Relaxed structures: P3121 AlAsO4(01-12) on Pnma YAlO3(100)

1 cell of AlAsO4(01-12) on 2 of YAlO3(100), with [2-1-10] along [001]; the film is strained by +4.2% and +4.2% in the plane and −1.3% along its normal. The learned potential PET-MAD placed the film on the substrate, for up to three pairs of terminations. DFT then relaxed up to 6 Å on each side of the interface, with the rest of the substrate held and the rest of the film rigid, and the same atoms of each slab alone.

The interface (46 Al, 18 As, 156 O and 28 Y atoms), relaxed in r2SCAN+rVV10:
248
Lattice="5.168 0 0 0 14.7174 0 0 0 51.2" pbc="T T F"
O 3.519 0.122 6.796
O 3.518 3.56 6.794
O 3.519 7.481 6.796
O 3.518 10.919 6.794
Y 2.726 5.521 7.449
Y 2.726 12.88 7.449
O 0.43 1.84 7.516
O 0.43 9.199 7.516
O 4.953 5.519 7.721
O 4.953 12.878 7.721
Al 5.046 0.093 7.797
Al 5.045 3.587 7.796
Al 5.046 7.452 7.797
Al 5.045 10.945 7.796
Y 2.62 1.843 7.875
Y 2.62 9.201 7.875
O 1.501 3.975 8.754
O 1.502 7.061 8.755
O 1.501 11.334 8.754
O 1.502 14.42 8.755
O 4.131 0.306 9.353
O 4.129 3.371 9.351
O 4.131 7.665 9.353
O 4.129 10.73 9.351
Y 0.118 5.519 10.064
Y 0.118 12.878 10.064
O 2.152 1.839 10.243
O 2.152 9.198 10.243
Al 2.581 0.017 10.353
Al 2.581 3.662 10.354
O 3.006 5.519 10.437
Al 2.581 7.375 10.353
Al 2.581 11.021 10.354
O 3.006 12.877 10.437
Y 5.117 1.84 10.681
Y 5.117 9.199 10.681
O 1.078 4.005 11.476
O 1.078 7.032 11.477
O 1.078 11.364 11.476
O 1.078 14.391 11.477
O 3.65 0.322 11.936
O 3.65 3.357 11.936
O 3.65 7.681 11.936
O 3.65 10.716 11.936
Y 2.523 5.519 12.757
Y 2.523 12.878 12.757
O 0.429 1.84 12.922
O 0.429 9.198 12.922
Al 0 0 13.034
Al 0 3.679 13.034
Al 0 7.359 13.034
Al 0 11.038 13.034
O 4.739 5.519 13.145
O 4.739 12.878 13.145
Y 2.645 1.84 13.31
Y 2.645 9.198 13.31
O 1.518 4.001 14.131
O 1.518 7.037 14.131
O 1.518 11.36 14.131
O 1.518 14.395 14.131
O 4.102 0.322 14.59
O 4.102 3.357 14.59
O 4.102 7.681 14.59
O 4.102 10.716 14.59
Y 0.061 5.519 15.411
Y 0.061 12.878 15.411
O 2.155 1.84 15.576
O 2.155 9.198 15.576
Al 2.584 0 15.688
Al 2.584 3.679 15.688
Al 2.584 7.359 15.688
Al 2.584 11.038 15.688
O 3.013 5.519 15.799
O 3.013 12.878 15.799
Y 5.107 1.84 15.964
Y 5.107 9.198 15.964
O 1.066 4.001 16.785
O 1.066 7.037 16.785
O 1.066 11.36 16.785
O 1.066 14.395 16.785
O 3.65 0.322 17.244
O 3.65 3.357 17.244
O 3.65 7.681 17.244
O 3.65 10.716 17.244
Y 2.523 5.519 18.065
Y 2.523 12.878 18.065
O 0.429 1.84 18.231
O 0.429 9.198 18.231
Al 0 0 18.342
Al 0 3.679 18.342
Al 0 7.359 18.342
Al 0 11.038 18.342
O 4.739 5.519 18.453
O 4.739 12.878 18.453
Y 2.645 1.84 18.618
Y 2.645 9.198 18.618
O 1.542 7.022 19.419
O 1.515 11.34 19.403
O 1.523 14.427 19.402
O 1.52 4.003 19.475
O 4.102 0.35 19.894
O 4.103 3.373 19.937
O 4.118 7.649 19.948
O 4.1 10.72 19.883
Y 0.044 12.888 20.711
Y 0.068 5.488 20.77
O 2.18 9.187 20.835
Al 2.579 0.001 20.934
O 2.18 1.847 20.948
Al 2.591 3.697 21.05
Al 2.589 7.361 21.017
Al 2.573 11.004 20.95
O 2.984 12.874 20.974
O 3.007 5.526 21.217
Y 5.124 9.231 21.236
Y 5.076 1.857 21.332
O 1.061 7.095 21.982
O 1.049 11.342 21.991
O 1.062 14.472 22.006
O 1.094 3.895 22.178
O 3.646 0.264 22.557
O 3.582 10.7 22.565
O 3.653 3.359 22.659
O 3.59 7.729 22.782
Y 2.568 12.828 23.193
O 0.46 9.243 23.412
Y 2.613 5.503 23.542
Al 0.11 7.347 23.472
O 4.711 12.852 23.499
O 4.857 5.583 23.554
Al 0.002 11.089 23.576
Al 0.04 14.591 23.598
Y 2.428 1.735 23.717
O 0.222 1.756 23.666
Al 0.021 3.748 23.773
Y 2.503 9.327 24.148
O 1.619 14.287 24.523
O 1.433 7.211 24.697
O 1.473 11.568 24.673
O 1.581 3.709 24.845
O 4.197 10.511 25.146
O 4.039 4.057 25.298
O 4.672 14.22 25.711
Al 1.06 13.061 25.827
O 3.05 1.589 25.918
O 3.337 6.663 26.119
O 1.213 9.177 26.21
Al 2.391 3.242 26.401
As 4.235 5.279 26.53
Al 1.573 7.278 26.531
As 5.146 10.309 26.556
As 3.478 0.131 26.743
O 0.632 5.715 26.838
O 0.433 11.845 27.044
O 2.269 13.732 26.982
O 1.27 2.622 27.628
O 3.308 4.325 27.574
O 4.082 9.656 27.671
O 4.048 0.62 28.223
O 1.559 7.735 28.265
As 1.254 2.904 29.298
Al 3.819 10.237 29.334
O 0.693 13.41 29.287
O 3.445 6.22 29.372
O 2.748 11.624 29.433
O 0.275 4.232 29.545
Al 4.935 0.116 29.658
As 2.366 7.458 29.701
O 2.756 3.232 29.949
O 0.24 10.704 29.875
Al 3.815 4.635 30.031
O 0.727 1.517 30.075
As 1.243 12.032 30.055
O 3.207 8.838 30.171
O 1.314 7.09 30.957
O 3.886 14.459 30.995
O 3.898 5.048 31.726
O 1.302 12.404 31.686
As 3.891 0.131 32.632
O 0.729 3.403 32.606
O 3.301 10.626 32.566
Al 1.289 7.5 32.66
O 2.902 1.461 32.882
O 0.289 8.938 32.902
As 4.908 4.708 33.023
Al 2.377 12.071 33.022
O 0.289 0.483 33.139
O 2.903 7.962 33.163
Al 1.289 1.919 33.385
O 0.724 6.018 33.438
As 3.892 9.292 33.412
O 3.298 13.517 33.48
O 3.898 4.367 34.32
O 1.302 11.736 34.358
O 3.887 9.681 35.049
O 1.314 2.325 35.09
O 0.717 7.903 35.929
O 3.313 0.681 35.97
Al 3.873 4.777 36.023
As 1.307 12.125 35.995
O 0.318 13.456 36.245
O 2.873 6.215 36.265
As 2.324 1.985 36.386
Al 4.961 9.348 36.385
O 0.319 5.239 36.526
O 2.873 12.478 36.502
Al 3.873 13.914 36.749
O 3.308 3.295 36.802
As 1.308 6.569 36.775
O 0.714 10.794 36.843
O 1.314 1.645 37.683
O 3.886 9.013 37.721
O 1.302 6.959 38.412
O 3.898 14.32 38.453
O 3.301 5.18 39.293
O 0.729 12.675 39.333
Al 1.289 2.054 39.387
O 0.276 3.529 39.385
As 3.891 9.402 39.358
O 2.804 10.648 39.519
O 2.978 2.465 39.741
Al 2.351 6.552 39.726
As 4.893 13.966 39.736
O 0.238 9.768 39.944
As 3.932 3.794 40.04
O 0.714 0.546 40.099
Al 1.273 11.235 40.194
O 3.369 8.008 40.338
O 1.218 6.14 40.969
O 3.827 13.634 40.98
O 1.09 2.443 41.691
O 4.038 4.106 41.716
O 1.369 11.641 41.855
Al 3.692 8.368 42.279
O 3.448 10.044 42.319
As 1.173 6.59 42.591
Al 0.256 3.671 42.738
O 0.112 7.861 42.749
Al 3.74 14.018 42.693
As 1.156 1.259 42.976
O 2.691 7.143 43.015
O 0.202 14.612 43.024
O 2.739 0.734 43.103
As 2.386 11.163 43.153
O 0.808 5.194 43.439
O 3.302 12.556 43.486
O 0.511 2.445 44.041
O 1.653 10.469 44.404

The strained slab of P3121 AlAsO4(01-12) alone (18 Al, 18 As and 72 O atoms), relaxed in r2SCAN+rVV10:
108
Lattice="5.168 0 0 0 14.7174 0 0 0 33.6" pbc="T T F"
O 4.266 11.007 7.14
O 3.168 4.271 7.499
O 0.732 8.875 8.022
O 3.424 1.516 8.106
O 0.197 5.974 8.404
As 4.977 10.263 8.373
O 2.829 6.834 8.497
O 0.089 14.233 8.533
As 3.78 5.472 8.55
Al 2.893 3.051 8.793
Al 1.187 7.412 8.805
O 2.684 13.587 8.896
As 3.768 0.127 8.971
O 0.86 11.35 9.263
Al 1.096 13.033 9.294
O 3.938 9.745 9.646
O 1.49 2.631 9.787
O 3.685 4.322 9.871
O 1.213 7.73 10.528
O 3.87 0.64 10.572
O 0.705 13.342 11.214
Al 3.781 10.211 11.283
As 1.403 2.893 11.471
O 3.382 6.264 11.457
O 2.739 11.645 11.554
Al 4.967 0.145 11.816
O 0.429 4.203 11.795
As 2.282 7.481 11.787
O 2.907 3.197 12.116
Al 3.908 4.673 12.056
O 0.131 10.701 12.058
O 0.883 1.448 12.18
O 3.105 8.89 12.195
As 1.225 11.932 12.183
O 1.302 7.081 13.063
O 3.874 14.449 13.101
O 3.885 5.038 13.832
O 1.29 12.395 13.792
As 3.879 0.121 14.738
O 0.717 3.394 14.713
O 3.289 10.616 14.672
Al 1.276 7.49 14.766
O 2.89 1.451 14.988
O 0.277 8.929 15.008
As 4.896 4.699 15.129
Al 2.364 12.061 15.128
O 0.277 0.473 15.245
O 2.89 7.953 15.269
Al 1.277 1.91 15.491
O 0.712 6.008 15.544
As 3.88 9.283 15.518
O 3.286 13.507 15.586
O 3.886 4.358 16.426
O 1.29 11.726 16.464
O 1.301 2.316 17.196
O 3.874 9.672 17.155
O 0.705 7.894 18.035
O 3.301 0.671 18.076
Al 3.86 4.768 18.129
As 1.295 12.116 18.101
O 2.861 6.206 18.371
O 0.306 13.446 18.351
As 2.312 1.976 18.492
Al 4.949 9.338 18.491
O 0.306 5.23 18.633
O 2.861 12.468 18.608
O 3.296 3.285 18.908
As 1.296 6.56 18.881
O 0.702 10.784 18.949
Al 3.861 13.905 18.855
O 1.302 1.635 19.789
O 3.874 9.004 19.827
O 1.29 6.949 20.518
O 3.885 14.31 20.559
O 3.289 5.171 21.399
O 0.717 12.666 21.439
Al 1.276 2.045 21.492
O 0.264 3.519 21.491
As 3.879 9.393 21.465
O 2.792 10.638 21.625
O 2.966 2.456 21.847
Al 2.338 6.543 21.832
As 4.88 13.957 21.842
As 3.92 3.784 22.146
O 0.226 9.758 22.05
O 0.702 0.537 22.205
Al 1.261 11.226 22.3
O 3.357 7.999 22.444
O 1.205 6.131 23.075
O 3.815 13.624 23.086
O 1.078 2.433 23.797
O 4.026 4.096 23.822
O 1.357 11.631 23.961
Al 3.68 8.359 24.386
O 3.436 10.035 24.425
As 1.161 6.581 24.697
Al 0.244 3.661 24.844
Al 3.728 14.008 24.799
O 0.1 7.851 24.855
As 1.144 1.25 25.082
O 2.678 7.133 25.121
O 0.19 14.603 25.13
O 2.727 0.725 25.209
As 2.374 11.154 25.258
O 0.796 5.185 25.545
O 3.29 12.546 25.592
O 0.498 2.435 26.147
O 1.641 10.459 26.51
